Relaxed structures from a DFT study of As substituting for Si at the coincidence interface of C54 TiSi2(001) with Ti-terminated TiN(111)

They can include metastable forms and reference structures, such as a clean host or a free molecule. Learned potentials proposed many of the starting structures, and made any amorphous part.

A periodic cell (AsN57Si83Ti118), relaxed in r2SCAN with the first 59 atoms held:
259
Lattice="11.873 4.1324 0 2.3153 12.3972 0 -0.4881 -0.3071 22.7451" pbc="T T T"
N 1.489 0.721 18.71
N 5.993 2.881 18.668
N 3.136 3.07 18.7
N 7.623 5.269 18.695
N 4.684 5.479 18.718
N 9.222 7.666 18.739
N 3.45 8.088 18.72
N 10.833 10.036 18.676
N 7.937 10.29 18.726
N 2.166 10.709 18.737
N 12.441 12.46 18.709
N 9.554 12.662 18.678
N 6.671 12.865 18.701
N 11.152 15.067 18.676
N 10.489 5.062 18.759
N 1.853 5.725 18.753
N 12.097 7.457 18.769
N 6.315 7.886 18.763
N 5.061 10.464 18.775
Ti 6.109 4.567 19.762
Ti 10.93 11.698 19.77
Ti 0.026 -0.016 19.913
Ti 4.564 2.109 19.883
Ti 1.655 2.391 19.912
Ti 8.968 4.285 19.94
Ti 7.717 6.919 19.888
Ti 4.81 7.104 19.927
Ti 12.232 9.164 19.925
Ti 9.324 9.356 19.869
Ti 3.497 9.743 19.923
Ti 8.077 11.992 19.931
Ti 5.141 12.143 19.874
Ti 12.467 14.15 19.894
Ti 9.672 14.332 19.906
Ti 3.227 4.673 19.955
Ti 10.572 6.721 20.025
Ti 1.941 7.447 19.95
Ti 6.492 9.552 20.028
Si 1.203 1.204 22.134
Si 3.486 2.709 22.093
Si 8.522 5.519 22.101
Si 6.182 6.657 22.086
Si 1.659 9.376 22.079
Si 10.833 9.557 22.088
Si 8.543 10.79 22.101
Si 3.856 11.013 22.117
Si 8.488 13.602 22.071
Si 10.798 15.091 22.109
Si 3.765 5.577 22.229
Si 1.316 6.602 22.236
Ti 6.071 3.892 22.257
Ti 1.279 3.96 22.319
Ti 10.782 3.991 22.339
Ti 3.899 8.213 22.34
Ti 8.494 8.15 22.325
Ti 6.212 12.269 22.303
Ti 10.915 12.4 22.256
Si 10.831 6.714 22.496
Si 6.184 9.599 22.482
Ti 5.418 2.254 1.524
Ti 12.553 14.648 1.532
Si 3.075 3.666 1.628
Si 7.857 3.654 1.588
Si 5.363 4.998 1.603
Ti 7.799 6.378 1.617
Si 3.032 9.102 1.637
Ti 10.178 10.513 1.599
Si 3.061 11.891 1.625
Si 7.842 11.865 1.648
Si 12.604 11.908 1.595
Si 5.347 13.265 1.594
Si 10.11 13.256 1.577
Ti 0.705 2.223 1.717
Si 10.126 5.024 1.689
Ti 3.045 6.381 1.682
Si 5.477 7.763 1.704
Si 10.169 7.77 1.723
Si 7.802 9.112 1.712
Si 12.497 9.118 1.68
Ti 5.389 10.535 1.701
Si 5.479 3.628 3.737
Si 10.209 11.929 3.733
Si 7.721 13.272 3.725
Si 12.489 13.273 3.731
Ti 10.137 14.65 3.742
Si 0.647 0.825 3.819
Ti 3.058 2.25 3.752
Si 0.714 3.646 3.794
Si 10.238 3.628 3.77
Si 3.023 4.987 3.788
Si 7.761 4.968 3.779
Ti 5.429 6.353 3.796
Ti 10.181 6.369 3.832
Si 7.831 7.748 3.807
Si 3.077 7.771 3.792
Si 5.393 9.118 3.803
Si 10.145 9.147 3.786
Ti 3.029 10.514 3.783
Ti 7.795 10.521 3.796
Ti 12.545 10.539 3.769
Si 5.439 11.937 3.794
Si 4.31 1.603 5.868
Si 1.839 2.895 5.895
Si 6.598 2.935 5.91
Ti 4.249 4.315 5.91
Ti 9.008 4.317 5.928
Si 1.883 5.713 5.888
Si 6.667 5.689 5.945
Si 8.937 7.038 5.949
Si 4.198 7.06 5.903
Ti 6.602 8.423 5.921
Ti 11.354 8.44 5.892
Ti 1.844 8.478 5.895
Si 4.253 9.842 5.907
Si 9.004 9.814 5.902
Si 6.56 11.18 5.894
Si 11.314 11.214 5.88
Ti 4.217 12.579 5.936
Ti 8.966 12.589 5.853
Si 11.38 13.974 5.88
Si 11.428 5.693 5.961
Si 13.668 15.332 5.951
Ti 1.894 4.295 7.991
Si 1.79 7.07 7.987
Si 11.313 7.098 8.044
Ti 4.226 8.449 8.018
Si 6.647 9.839 8.014
Si 11.349 9.851 7.973
Si 8.975 11.185 7.965
Ti 6.568 12.604 7.971
Si 9.013 13.935 7.984
Si 11.34 15.269 8.01
Si 1.93 1.565 8.091
Si 4.223 2.935 8.07
Si 4.243 5.73 8.055
Si 9.06 5.725 8.094
Si 6.549 7.048 8.094
Ti 8.972 8.448 8.088
Si 1.914 9.832 8.103
Si 4.192 11.167 8.064
Ti 11.339 12.586 8.072
Ti 6.6 4.312 8.154
Ti 11.411 4.313 8.162
Si 7.803 11.904 9.937
Si 12.478 9.067 9.95
Ti 5.569 2.235 10.094
Ti 0.602 2.276 10.132
Ti 2.881 6.316 10.096
Ti 10.168 10.481 10.109
Ti 5.493 10.558 10.121
Ti 7.77 6.253 10.172
Si 5.487 7.919 10.205
Si 3.026 8.94 10.228
Ti 12.52 14.786 10.172
Si 2.949 3.517 10.322
Si 10.127 7.866 10.331
Si 7.831 9.105 10.349
Si 3.283 11.823 10.347
Si 5.569 13.321 10.298
As 7.786 3.609 10.357
Si 10.262 5.09 10.37
Si 5.106 5.181 10.379
Si 12.471 12.007 10.355
Si 10.073 13.032 10.363
Ti 12.171 9.11 12.406
Ti 8.098 11.942 12.409
Ti 4.45 2.15 12.524
Ti 8.996 4.332 12.518
Ti 3.289 4.79 12.518
Ti 10.588 6.671 12.508
Ti 4.842 7.089 12.492
Ti 1.979 7.425 12.513
Ti 6.43 9.501 12.515
Ti 3.562 9.859 12.492
Ti 5.137 12.14 12.525
Ti 9.695 14.372 12.493
Ti -0.087 0.025 12.562
Ti 1.652 2.388 12.569
Ti 6.182 4.521 12.557
Ti 9.338 9.302 12.568
Ti 10.946 11.739 12.554
Ti 7.73 6.966 12.664
Ti 12.56 14.095 12.674
N 2.988 1.412 13.727
N 0.12 1.665 13.738
N 4.621 3.821 13.702
N 1.729 4.066 13.665
N 6.22 6.208 13.729
N 3.339 6.443 13.721
N 10.727 8.372 13.711
N 4.938 8.808 13.688
N 2.11 9.05 13.72
N 12.348 10.775 13.676
N 9.441 10.994 13.698
N 6.569 11.207 13.667
N 3.657 11.462 13.741
N 11.043 13.393 13.74
N 8.176 13.601 13.678
N 7.512 3.598 13.754
N 9.108 6 13.757
N 7.828 8.626 13.76
N 12.67 15.782 13.768
Ti 5.98 2.873 14.917
Ti 3.108 3.095 14.941
Ti 4.731 5.489 14.94
Ti 1.838 5.7 14.909
Ti 12.103 7.458 14.929
Ti 3.451 8.107 14.938
Ti 10.847 10.059 14.912
Ti 7.937 10.275 14.931
Ti 5.067 10.485 14.927
Ti 9.56 12.663 14.915
Ti 6.675 12.869 14.909
Ti 1.492 0.706 14.953
Ti 10.479 5.061 14.966
Ti 7.603 5.272 14.962
Ti 9.224 7.682 14.975
Ti 6.327 7.884 14.966
Ti 2.2 10.704 14.971
Ti 12.46 12.444 14.951
Ti 11.173 15.057 14.967
N -0.009 -0.01 16.24
N 4.484 2.144 16.197
N 1.605 2.381 16.224
N 8.992 4.338 16.23
N 6.096 4.545 16.207
N 3.214 4.767 16.209
N 10.611 6.724 16.234
N 7.722 6.945 16.236
N 4.83 7.158 16.225
N 1.96 7.373 16.216
N 12.219 9.117 16.209
N 9.332 9.331 16.219
N 6.444 9.546 16.23
N 3.577 9.764 16.233
N 10.941 11.718 16.2
N 8.053 11.938 16.203
N 5.186 12.151 16.215
N 12.567 14.118 16.229
N 9.672 14.324 16.204
Ti 2.985 1.427 17.488
Ti 0.115 1.661 17.528
Ti 7.49 3.607 17.465
Ti 4.591 3.825 17.469
Ti 1.724 4.047 17.513
Ti 9.104 5.998 17.521
Ti 6.207 6.22 17.488
Ti 3.338 6.425 17.503
Ti 10.726 8.387 17.507
Ti 7.817 8.602 17.527
Ti 4.951 8.83 17.531
Ti 2.058 9.042 17.502
Ti 12.335 10.779 17.473
Ti 9.439 10.982 17.462
Ti 6.562 11.205 17.51
Ti 3.684 11.435 17.498
Ti 11.061 13.392 17.473
Ti 8.184 13.603 17.471
Ti 12.685 15.79 17.52

A periodic cell (AsN57Si83Ti118), relaxed in r2SCAN with the first 59 atoms held:
259
Lattice="11.873 4.1324 0 2.3153 12.3972 0 -0.4881 -0.3071 22.7451" pbc="T T T"
N 1.489 0.721 18.71
N 5.993 2.881 18.668
N 3.136 3.07 18.7
N 7.623 5.269 18.695
N 4.684 5.479 18.718
N 9.222 7.666 18.739
N 3.45 8.088 18.72
N 10.833 10.036 18.676
N 7.937 10.29 18.726
N 2.166 10.709 18.737
N 12.441 12.46 18.709
N 9.554 12.662 18.678
N 6.671 12.865 18.701
N 11.152 15.067 18.676
N 10.489 5.062 18.759
N 1.853 5.725 18.753
N 12.097 7.457 18.769
N 6.315 7.886 18.763
N 5.061 10.464 18.775
Ti 6.109 4.567 19.762
Ti 10.93 11.698 19.77
Ti 0.026 -0.016 19.913
Ti 4.564 2.109 19.883
Ti 1.655 2.391 19.912
Ti 8.968 4.285 19.94
Ti 7.717 6.919 19.888
Ti 4.81 7.104 19.927
Ti 12.232 9.164 19.925
Ti 9.324 9.356 19.869
Ti 3.497 9.743 19.923
Ti 8.077 11.992 19.931
Ti 5.141 12.143 19.874
Ti 12.467 14.15 19.894
Ti 9.672 14.332 19.906
Ti 3.227 4.673 19.955
Ti 10.572 6.721 20.025
Ti 1.941 7.447 19.95
Ti 6.492 9.552 20.028
Si 1.203 1.204 22.134
Si 3.486 2.709 22.093
Si 8.522 5.519 22.101
Si 6.182 6.657 22.086
Si 1.659 9.376 22.079
Si 10.833 9.557 22.088
Si 8.543 10.79 22.101
Si 3.856 11.013 22.117
Si 8.488 13.602 22.071
Si 10.798 15.091 22.109
Si 3.765 5.577 22.229
Si 1.316 6.602 22.236
Ti 6.071 3.892 22.257
Ti 1.279 3.96 22.319
Ti 10.782 3.991 22.339
Ti 3.899 8.213 22.34
Ti 8.494 8.15 22.325
Ti 6.212 12.269 22.303
Ti 10.915 12.4 22.256
Si 10.831 6.714 22.496
Si 6.184 9.599 22.482
Ti 5.42 2.257 1.524
Ti 12.555 14.652 1.532
Si 3.077 3.67 1.627
Si 7.859 3.656 1.59
Si 5.366 5.001 1.603
Ti 7.802 6.381 1.617
Si 3.033 9.106 1.637
Ti 10.181 10.518 1.601
Si 3.063 11.896 1.624
Si 7.845 11.87 1.648
Si 12.607 11.915 1.597
Si 5.349 13.269 1.595
Si 10.112 13.26 1.579
Ti 0.708 2.227 1.718
Si 10.129 5.027 1.689
Ti 3.048 6.385 1.681
Si 5.479 7.767 1.702
Si 10.172 7.773 1.722
Si 7.804 9.116 1.712
Si 12.5 9.124 1.68
Ti 5.392 10.54 1.7
Si 5.485 3.633 3.735
Si 10.212 11.935 3.738
Si 7.727 13.275 3.728
Si 12.485 13.281 3.738
Ti 10.143 14.655 3.748
Si 0.654 0.832 3.821
Ti 3.064 2.255 3.753
Si 10.241 3.634 3.769
Si 0.716 3.652 3.794
Si 3.028 4.991 3.786
Si 7.77 4.971 3.782
Ti 5.436 6.356 3.792
Ti 10.187 6.375 3.832
Si 7.84 7.75 3.805
Si 3.081 7.776 3.789
Si 5.397 9.125 3.8
Si 10.151 9.152 3.786
Ti 3.033 10.52 3.782
Ti 7.798 10.528 3.795
Ti 12.549 10.544 3.769
Si 5.443 11.942 3.796
Si 4.317 1.613 5.874
Si 1.844 2.905 5.891
Si 6.601 2.947 5.912
Ti 4.254 4.319 5.907
Ti 9.019 4.321 5.936
Si 1.889 5.718 5.885
Si 6.674 5.691 5.946
Si 4.206 7.06 5.896
Ti 6.607 8.424 5.912
Ti 11.359 8.448 5.894
Ti 1.85 8.482 5.891
Si 4.255 9.847 5.902
Si 9.005 9.805 5.89
Si 6.566 11.19 5.9
Si 11.317 11.219 5.882
Ti 4.223 12.585 5.939
Ti 8.969 12.597 5.862
Si 11.39 14.004 5.902
Si 13.675 15.344 5.947
Si 11.431 5.697 5.962
Si 8.945 7.04 5.952
Si 9.014 11.176 7.948
Ti 1.889 4.305 7.988
Si 1.811 7.075 7.985
Si 11.305 7.103 8.038
Ti 4.238 8.449 8.003
Si 6.656 9.822 7.988
Si 11.368 9.857 7.986
Ti 6.583 12.618 7.993
Si 9.069 13.988 7.978
Si 1.922 1.584 8.078
Si 4.222 2.951 8.078
Si 4.253 5.73 8.052
Si 9.048 5.715 8.106
Si 6.552 7.052 8.086
Ti 8.978 8.458 8.088
Si 1.925 9.837 8.074
Si 4.222 11.172 8.065
Ti 11.365 12.595 8.069
Si 11.309 15.325 8.097
Ti 6.607 4.323 8.152
Ti 11.422 4.318 8.166
Si 12.501 9.081 9.963
As 7.828 11.962 9.992
Ti 5.572 2.214 10.095
Ti 0.582 2.272 10.123
Ti 2.915 6.338 10.098
Ti 10.16 10.533 10.116
Ti 5.553 10.583 10.108
Ti 7.741 6.23 10.175
Si 5.463 7.922 10.2
Si 3.044 8.975 10.194
Ti 12.64 14.799 10.17
Si 3.117 1.034 10.312
Si 2.916 3.572 10.315
Si 7.861 3.558 10.326
Si 10.152 7.882 10.334
Si 3.318 11.792 10.347
Si 12.512 11.998 10.349
Si 10.315 13.226 10.336
Si 5.14 5.139 10.358
Si 10.176 5.076 10.362
Si 7.834 8.978 10.375
Ti 12.172 9.105 12.413
Ti 8.083 11.936 12.445
Ti 4.451 2.156 12.532
Ti 8.992 4.331 12.527
Ti 6.196 4.514 12.546
Ti 3.292 4.792 12.52
Ti 10.59 6.671 12.508
Ti 4.846 7.085 12.491
Ti 1.981 7.423 12.515
Ti 6.43 9.499 12.52
Ti 3.561 9.86 12.481
Ti 5.134 12.143 12.525
Ti 9.692 14.373 12.498
Ti -0.089 0.022 12.55
Ti 1.654 2.385 12.555
Ti 9.339 9.31 12.572
Ti 10.948 11.737 12.555
Ti 7.733 6.971 12.657
Ti 12.543 14.088 12.658
N 2.985 1.413 13.734
N 0.121 1.664 13.732
N 4.625 3.822 13.701
N 1.732 4.064 13.665
N 6.224 6.205 13.725
N 3.341 6.444 13.72
N 10.726 8.372 13.713
N 4.936 8.807 13.685
N 2.102 9.053 13.713
N 12.348 10.774 13.675
N 9.441 10.996 13.709
N 6.564 11.205 13.676
N 3.655 11.461 13.737
N 11.038 13.391 13.745
N 8.172 13.6 13.686
N 7.512 3.595 13.759
N 9.108 6.001 13.753
N 7.831 8.626 13.765
N 12.67 15.778 13.76
Ti 1.488 0.706 14.949
Ti 5.979 2.873 14.92
Ti 3.107 3.097 14.941
Ti 4.732 5.488 14.937
Ti 1.84 5.702 14.909
Ti 12.104 7.456 14.927
Ti 3.452 8.107 14.935
Ti 10.847 10.059 14.914
Ti 7.938 10.274 14.937
Ti 5.065 10.483 14.926
Ti 12.457 12.442 14.949
Ti 9.559 12.664 14.92
Ti 6.674 12.87 14.915
Ti 10.479 5.059 14.963
Ti 7.603 5.273 14.96
Ti 9.224 7.678 14.975
Ti 6.327 7.883 14.964
Ti 2.197 10.705 14.962
Ti 11.175 15.055 14.967
N -0.009 -0.012 16.238
N 4.483 2.145 16.199
N 1.605 2.38 16.223
N 8.992 4.338 16.229
N 6.097 4.546 16.207
N 3.214 4.768 16.208
N 10.611 6.723 16.232
N 7.723 6.944 16.235
N 4.829 7.158 16.224
N 1.96 7.373 16.214
N 12.22 9.116 16.209
N 9.332 9.329 16.22
N 6.443 9.544 16.231
N 3.575 9.764 16.229
N 10.942 11.717 16.203
N 8.051 11.938 16.206
N 5.183 12.15 16.215
N 12.568 14.118 16.228
N 9.672 14.325 16.206
Ti 2.984 1.427 17.488
Ti 0.115 1.66 17.527
Ti 7.49 3.607 17.466
Ti 4.591 3.825 17.47
Ti 1.724 4.046 17.513
Ti 9.105 5.998 17.521
Ti 6.207 6.22 17.487
Ti 3.339 6.424 17.503
Ti 10.726 8.386 17.507
Ti 7.817 8.602 17.527
Ti 4.951 8.83 17.531
Ti 2.058 9.042 17.5
Ti 12.336 10.778 17.474
Ti 9.439 10.982 17.463
Ti 6.56 11.204 17.511
Ti 3.683 11.435 17.498
Ti 11.061 13.392 17.474
Ti 8.184 13.603 17.473
Ti 12.685 15.79 17.519

A periodic cell (AsN57Si83Ti118), relaxed in r2SCAN with the first 59 atoms held:
259
Lattice="11.873 4.1324 0 2.3153 12.3972 0 -0.4881 -0.3071 22.7451" pbc="T T T"
N 1.489 0.721 18.71
N 5.993 2.881 18.668
N 3.136 3.07 18.7
N 7.623 5.269 18.695
N 4.684 5.479 18.718
N 9.222 7.666 18.739
N 3.45 8.088 18.72
N 10.833 10.036 18.676
N 7.937 10.29 18.726
N 2.166 10.709 18.737
N 12.441 12.46 18.709
N 9.554 12.662 18.678
N 6.671 12.865 18.701
N 11.152 15.067 18.676
N 10.489 5.062 18.759
N 1.853 5.725 18.753
N 12.097 7.457 18.769
N 6.315 7.886 18.763
N 5.061 10.464 18.775
Ti 6.109 4.567 19.762
Ti 10.93 11.698 19.77
Ti 0.026 -0.016 19.913
Ti 4.564 2.109 19.883
Ti 1.655 2.391 19.912
Ti 8.968 4.285 19.94
Ti 7.717 6.919 19.888
Ti 4.81 7.104 19.927
Ti 12.232 9.164 19.925
Ti 9.324 9.356 19.869
Ti 3.497 9.743 19.923
Ti 8.077 11.992 19.931
Ti 5.141 12.143 19.874
Ti 12.467 14.15 19.894
Ti 9.672 14.332 19.906
Ti 3.227 4.673 19.955
Ti 10.572 6.721 20.025
Ti 1.941 7.447 19.95
Ti 6.492 9.552 20.028
Si 1.203 1.204 22.134
Si 3.486 2.709 22.093
Si 8.522 5.519 22.101
Si 6.182 6.657 22.086
Si 1.659 9.376 22.079
Si 10.833 9.557 22.088
Si 8.543 10.79 22.101
Si 3.856 11.013 22.117
Si 8.488 13.602 22.071
Si 10.798 15.091 22.109
Si 3.765 5.577 22.229
Si 1.316 6.602 22.236
Ti 6.071 3.892 22.257
Ti 1.279 3.96 22.319
Ti 10.782 3.991 22.339
Ti 3.899 8.213 22.34
Ti 8.494 8.15 22.325
Ti 6.212 12.269 22.303
Ti 10.915 12.4 22.256
Si 10.831 6.714 22.496
Si 6.184 9.599 22.482
Ti 5.418 2.251 1.524
Ti 12.553 14.646 1.532
Si 7.856 3.65 1.591
Si 3.075 3.662 1.628
Si 5.363 4.993 1.604
Ti 7.8 6.374 1.618
Si 3.03 9.098 1.635
Ti 10.178 10.511 1.599
Si 3.061 11.889 1.621
Si 7.843 11.863 1.647
Si 12.604 11.908 1.597
Si 5.348 13.263 1.594
Si 10.11 13.254 1.579
Ti 0.704 2.221 1.717
Si 10.126 5.021 1.689
Ti 3.044 6.378 1.681
Si 5.477 7.755 1.699
Si 10.169 7.767 1.723
Si 7.802 9.108 1.712
Si 12.497 9.117 1.68
Ti 5.389 10.533 1.7
Si 5.484 3.623 3.738
Si 10.212 11.926 3.735
Si 7.724 13.267 3.726
Si 12.483 13.273 3.739
Ti 10.14 14.645 3.748
Si 0.646 0.822 3.815
Ti 3.059 2.246 3.754
Si 0.714 3.644 3.793
Si 10.237 3.626 3.772
Si 3.026 4.982 3.786
Si 7.767 4.963 3.785
Ti 5.433 6.349 3.794
Ti 10.183 6.366 3.832
Si 7.837 7.742 3.808
Si 3.078 7.767 3.789
Si 5.403 9.11 3.794
Si 10.148 9.143 3.786
Ti 3.028 10.512 3.775
Ti 7.799 10.517 3.795
Ti 12.548 10.535 3.768
Si 5.442 11.931 3.793
Si 4.317 1.601 5.871
Si 1.837 2.892 5.896
Si 6.599 2.929 5.916
Ti 4.251 4.309 5.909
Ti 9.011 4.305 5.941
Si 1.884 5.705 5.886
Si 6.668 5.679 5.947
Si 4.2 7.051 5.901
Ti 6.606 8.417 5.918
Ti 11.354 8.434 5.894
Ti 1.844 8.469 5.894
Si 4.249 9.814 5.878
Si 9.008 9.806 5.899
Si 6.567 11.175 5.896
Si 11.317 11.208 5.878
Ti 4.218 12.578 5.924
Ti 8.97 12.586 5.854
Si 11.384 13.987 5.904
Si 13.669 15.323 5.95
Si 11.425 5.684 5.961
Si 8.94 7.028 5.951
Ti 1.892 4.289 7.991
Si 1.8 7.057 7.986
Si 11.31 7.086 8.045
Ti 4.233 8.447 8.013
Si 6.666 9.832 8.018
Si 11.347 9.842 7.976
Si 4.25 11.117 7.971
Si 8.985 11.182 7.96
Ti 6.571 12.599 7.977
Si 9.029 13.931 7.995
Si 1.958 1.587 8.075
Si 4.218 2.931 8.073
Si 4.247 5.723 8.053
Si 9.033 5.703 8.104
Si 6.537 7.044 8.085
Ti 8.969 8.441 8.088
Si 1.921 9.81 8.081
Ti 11.352 12.576 8.071
Si 11.302 15.301 8.102
Ti 6.6 4.308 8.156
Ti 11.425 4.301 8.165
Si 7.851 11.925 9.935
Si 12.455 9.018 9.952
Ti 0.579 2.216 10.137
Ti 5.595 2.278 10.098
Ti 2.862 6.258 10.094
Ti 10.171 10.5 10.111
Ti 5.477 10.582 10.104
Ti 7.732 6.252 10.176
Si 5.496 7.93 10.199
Ti 12.617 14.768 10.18
Si 2.926 3.495 10.331
Si 7.881 3.564 10.329
Si 10.103 7.86 10.337
Si 3.035 8.84 10.252
Si 7.833 9.102 10.348
Si 10.148 13.132 10.344
Si 5.694 13.323 10.324
Si 5.126 5.146 10.357
Si 10.122 5.084 10.351
As 3.23 11.828 10.361
Si 12.475 11.995 10.351
Ti 12.178 9.12 12.409
Ti 8.091 11.949 12.411
Ti 4.453 2.154 12.524
Ti 8.993 4.329 12.534
Ti 6.199 4.515 12.541
Ti 3.296 4.788 12.517
Ti 10.588 6.672 12.508
Ti 4.846 7.086 12.479
Ti 1.984 7.426 12.506
Ti 6.425 9.507 12.504
Ti 3.56 9.843 12.498
Ti 5.142 12.148 12.528
Ti 9.697 14.379 12.498
Ti -0.09 0.032 12.569
Ti 1.649 2.397 12.577
Ti 9.338 9.31 12.568
Ti 10.948 11.742 12.553
Ti 7.734 6.968 12.663
Ti 12.551 14.093 12.681
N 2.988 1.417 13.729
N 0.119 1.67 13.745
N 4.627 3.824 13.702
N 1.731 4.071 13.666
N 6.223 6.207 13.724
N 3.34 6.444 13.717
N 10.727 8.376 13.709
N 4.938 8.807 13.683
N 2.104 9.05 13.725
N 12.349 10.779 13.678
N 9.439 10.998 13.697
N 6.566 11.21 13.665
N 3.653 11.463 13.731
N 11.039 13.393 13.745
N 8.175 13.604 13.68
N 7.512 3.598 13.761
N 9.108 6.002 13.758
N 7.827 8.631 13.755
N 12.67 15.78 13.774
Ti 5.979 2.875 14.917
Ti 3.107 3.098 14.944
Ti 4.734 5.492 14.934
Ti 1.839 5.701 14.909
Ti 12.102 7.461 14.931
Ti 3.453 8.107 14.937
Ti 10.844 10.06 14.911
Ti 7.936 10.277 14.929
Ti 5.064 10.488 14.925
Ti 9.558 12.665 14.916
Ti 6.674 12.872 14.911
Ti 1.49 0.707 14.954
Ti 10.478 5.063 14.968
Ti 7.603 5.274 14.962
Ti 9.222 7.682 14.974
Ti 6.327 7.887 14.961
Ti 2.2 10.708 14.973
Ti 12.458 12.444 14.952
Ti 11.173 15.055 14.973
N -0.008 -0.009 16.241
N 4.484 2.146 16.198
N 1.605 2.382 16.225
N 8.992 4.34 16.232
N 6.096 4.547 16.207
N 3.215 4.769 16.207
N 10.61 6.726 16.235
N 7.722 6.947 16.234
N 4.831 7.159 16.223
N 1.961 7.374 16.215
N 12.219 9.119 16.209
N 9.33 9.333 16.218
N 6.444 9.546 16.228
N 3.577 9.763 16.232
N 10.94 11.718 16.201
N 8.051 11.938 16.203
N 5.186 12.151 16.215
N 12.567 14.118 16.231
N 9.671 14.325 16.207
Ti 2.984 1.427 17.488
Ti 0.115 1.662 17.528
Ti 7.489 3.608 17.466
Ti 4.591 3.826 17.469
Ti 1.724 4.048 17.514
Ti 9.104 5.999 17.522
Ti 6.207 6.221 17.487
Ti 3.339 6.425 17.503
Ti 10.726 8.388 17.506
Ti 7.817 8.603 17.526
Ti 4.952 8.831 17.529
Ti 2.059 9.042 17.502
Ti 12.335 10.779 17.473
Ti 9.438 10.982 17.462
Ti 6.561 11.205 17.509
Ti 3.685 11.435 17.499
Ti 11.06 13.392 17.475
Ti 8.184 13.603 17.471
Ti 12.685 15.79 17.521
